Relaxed structures: RbBa2TaO5

In RbBa2TaO5, every Ba atom was replaced by Ca or Sr. Each began in the structure of RbBa2TaO5, and the atoms and the lattice relaxed within its symmetry.

RbBa2TaO5 (Immm), relaxed in PBEsol (VASP):
{"group": "Immm", "cell": {"a": 4.046, "b": 6.474, "c": 11.998}, "sites": [["Ba", "4j", 0, 0.5, 0.2252], ["O", "2d", 0, 0.5, 0], ["O", "8l", 0, 0.2102, 0.3773], ["Rb", "2a", 0, 0, 0], ["Ta", "2c", 0, 0, 0.5]]}

RbCa2TaO5 (Immm), relaxed in PBEsol (VASP):
{"group": "Immm", "cell": {"a": 3.978, "b": 6.026, "c": 10.886}, "sites": [["Ca", "4j", 0, 0.5, 0.2234], ["O", "2d", 0, 0.5, 0], ["O", "8l", 0, 0.2205, 0.3638], ["Rb", "2a", 0, 0, 0], ["Ta", "2c", 0, 0, 0.5]]}

RbSr2TaO5 (Immm), relaxed in PBEsol (VASP):
{"group": "Immm", "cell": {"a": 4.008, "b": 6.249, "c": 11.435}, "sites": [["O", "2d", 0, 0.5, 0], ["O", "8l", 0, 0.2152, 0.3705], ["Rb", "2a", 0, 0, 0], ["Sr", "4j", 0, 0.5, 0.2235], ["Ta", "2c", 0, 0, 0.5]]}

RbSr2TaO5 (Immm), held on the lattice of RbBa2TaO5, relaxed in r2SCAN (VASP):
{"group": "Immm", "cell": {"a": 4.062, "b": 6.53, "c": 12.083}, "sites": [["O", "2d", 0, 0.5, 0], ["O", "8l", 0, 0.207, 0.3743], ["Rb", "2a", 0, 0, 0], ["Sr", "4j", 0, 0.5, 0.2195], ["Ta", "2c", 0, 0, 0.5]]}

RbSr2TaO5 (Immm), held on the lattice of RbBa2TaO5, relaxed in PBEsol (VASP):
{"group": "Immm", "cell": {"a": 4.046, "b": 6.474, "c": 11.998}, "sites": [["O", "2d", 0, 0.5, 0], ["O", "8l", 0, 0.2084, 0.3736], ["Rb", "2a", 0, 0, 0], ["Sr", "4j", 0, 0.5, 0.2193], ["Ta", "2c", 0, 0, 0.5]]}
